Relaxed structures: Pb(111) on TiO2(110) (rutile structure)

The metal film is strained to fit the substrate, and the learned potential PET-MAD placed it. DFT then relaxed the substrate's upper half and the film's two nearest planes, with the rest of the film rigid.

The strained film alone (28 Pb atoms), relaxed in r2SCAN+rVV10:
28
Lattice="0 -5.9037 0 12.9636 -2.9518 0 0 0 30.995" pbc="T T F"
Pb 2.649 -5.933 16.982
Pb 6.35 -5.93 16.967
Pb 10.061 -5.93 16.993
Pb 0.807 -2.989 16.973
Pb 4.5 -2.985 16.981
Pb 8.203 -2.975 16.984
Pb 11.899 -2.988 16.976
Pb 0.786 -5.124 19.64
Pb 4.479 -5.108 19.649
Pb 11.889 -5.123 19.642
Pb 2.643 -2.15 19.648
Pb 6.34 -2.16 19.617
Pb 10.032 -8.054 19.651
Pb 8.197 -5.113 19.65
Pb 8.162 -7.241 22.515
Pb 11.866 -7.241 22.515
Pb 2.607 -4.29 22.515
Pb 6.311 -4.29 22.515
Pb 10.014 -4.29 22.515
Pb 0.755 -1.338 22.515
Pb 4.459 -1.338 22.515
Pb 2.607 -6.257 25.376
Pb 6.311 -6.257 25.376
Pb 10.014 -6.258 25.376
Pb 0.755 -3.306 25.376
Pb 4.459 -3.306 25.376
Pb 8.163 -3.306 25.376
Pb 11.867 -3.306 25.376

The substrate's slab alone (48 O and 24 Ti atoms), relaxed in r2SCAN+rVV10:
72
Lattice="0 -5.9037 0 12.9636 -2.9518 0 0 0 30.995" pbc="T T F"
O 3.243 -5.894 5.5
O 9.724 -5.894 5.5
O 3.243 -2.942 5.5
O 9.724 -2.942 5.5
O 7.685 -7.372 6.556
Ti 9.725 -7.364 6.58
O 11.765 -7.371 6.554
O 1.203 -4.42 6.556
Ti 3.243 -4.412 6.58
O 5.283 -4.42 6.554
O 7.685 -4.42 6.556
Ti 9.725 -4.412 6.58
O 11.765 -4.42 6.554
O 1.203 -1.468 6.556
Ti 3.243 -1.46 6.58
O 5.283 -1.468 6.554
Ti 0.002 -5.902 6.844
Ti 6.484 -5.902 6.844
Ti 0.002 -2.95 6.844
Ti 6.484 -2.95 6.844
O 3.243 -5.902 8.021
O 9.724 -5.902 8.021
O 3.243 -2.95 8.021
O 9.724 -2.95 8.021
O 0 -5.902 8.69
O 6.482 -5.902 8.69
O 0 -2.95 8.69
O 6.482 -2.95 8.69
O 8.454 -7.38 9.963
O 10.991 -7.38 9.963
Ti 3.241 -5.904 9.963
Ti 9.723 -5.904 9.963
Ti 0 -4.428 9.963
O 1.972 -4.428 9.963
O 4.509 -4.428 9.963
Ti 6.482 -4.428 9.963
O 8.454 -4.428 9.963
O 10.991 -4.428 9.963
Ti 3.241 -2.952 9.963
Ti 9.723 -2.952 9.963
Ti 0 -1.476 9.963
O 1.972 -1.476 9.963
O 4.509 -1.476 9.963
Ti 6.482 -1.476 9.963
O 0 -5.902 11.236
O 6.482 -5.902 11.236
O 0 -2.95 11.236
O 6.482 -2.95 11.236
O 3.242 -5.909 11.905
O 9.724 -5.909 11.905
O 3.242 -2.957 11.905
O 9.724 -2.957 11.905
Ti 0.001 -5.9 13.083
Ti 6.483 -5.9 13.083
Ti 0.001 -2.948 13.083
Ti 6.483 -2.948 13.083
Ti 9.724 -7.361 13.347
Ti 3.242 -4.409 13.347
Ti 9.724 -4.409 13.347
Ti 3.242 -1.457 13.347
O 7.684 -7.376 13.37
O 11.763 -7.376 13.371
O 1.203 -4.425 13.37
O 5.282 -4.425 13.371
O 7.684 -4.425 13.37
O 11.763 -4.425 13.371
O 1.203 -1.473 13.37
O 5.282 -1.473 13.371
O 3.242 -5.897 14.428
O 9.724 -5.897 14.428
O 3.242 -2.945 14.428
O 9.724 -2.945 14.428

The strained film alone (28 Pb atoms), relaxed in r2SCAN+rVV10:
28
Lattice="0 -5.9037 0 12.9636 -2.9518 0 0 0 30.995" pbc="T T F"
Pb 2.589 -6.314 16.753
Pb 6.293 -6.314 16.753
Pb 9.997 -6.314 16.753
Pb 0.737 -3.362 16.753
Pb 4.441 -3.362 16.753
Pb 8.145 -3.362 16.753
Pb 11.849 -3.362 16.753
Pb 0.731 -5.428 19.446
Pb 4.435 -5.428 19.446
Pb 8.139 -5.428 19.446
Pb 11.843 -5.428 19.446
Pb 2.583 -2.476 19.446
Pb 6.287 -2.476 19.446
Pb 9.991 -2.476 19.446
Pb 8.129 -7.496 22.349
Pb 11.833 -7.496 22.349
Pb 2.573 -4.544 22.349
Pb 6.277 -4.544 22.349
Pb 9.981 -4.544 22.349
Pb 0.721 -1.592 22.349
Pb 4.425 -1.592 22.349
Pb 6.277 -6.512 25.209
Pb 9.981 -6.512 25.209
Pb 0.721 -3.56 25.209
Pb 4.425 -3.56 25.209
Pb 8.129 -3.56 25.209
Pb 11.833 -3.56 25.209
Pb 2.573 -0.608 25.209
